Relaxed surfaces of V2CH (P3m1)

Miller indices refer to the conventional cell with roughly a = 2.9 Å, c = 4.7 Å. A slab's termination, or an adsorbate's site, needn't be the most stable one. Unless it was free, the lattice is the bulk crystal's, which may come from another functional.

A (0001) slab (3 C, 3 H and 6 V atoms), relaxed in r2SCAN with the first 4 atoms held:
12
Lattice="2.9349 0 0 -1.4675 2.5417 0 0 0 26.8101" pbc="T T F"
V 0 0 11.941
C 1.467 0.847 12.999
V 0 1.694 14.13
H 0 0 14.869
V 0 0 7.311
C 1.467 0.847 8.318
V 0 1.694 9.468
H 0 0 10.207
V 0 0 16.601
C 1.467 0.847 17.654
V 0 1.694 18.761
H 0 0 19.704

A (10-11) slab (7 C, 7 H and 14 V atoms), relaxed in r2SCAN with the first 12 atoms held:
28
Lattice="2.9349 0 0 1.4675 5.3086 0 0 0 28.7778" pbc="T T F"
H 2.935 0.137 11.743
V 2.935 4.391 12.132
C 1.467 2.993 12.335
V 2.935 1.658 12.572
H 2.935 4.229 13.974
V 1.467 3.174 14.364
C 2.935 1.776 14.566
V 1.467 0.441 14.804
H 1.467 3.012 16.206
V 2.935 1.957 16.595
C 1.467 0.559 16.798
V 1.467 4.532 17.035
H 2.935 2.54 7.179
C 2.935 0.12 7.801
V 1.468 1.509 7.852
V 2.935 4.106 8.13
H 1.467 1.319 9.578
V 2.935 0.289 9.93
C 2.935 4.189 10.105
V 1.468 2.859 10.34
H 2.935 1.778 18.394
V 1.467 0.751 18.857
C 1.467 4.667 19.04
V 2.935 3.306 19.178
V 1.468 4.701 21.042
V 1.467 1.96 21.139
C 2.935 3.287 21.247
H 1.468 0.31 21.864
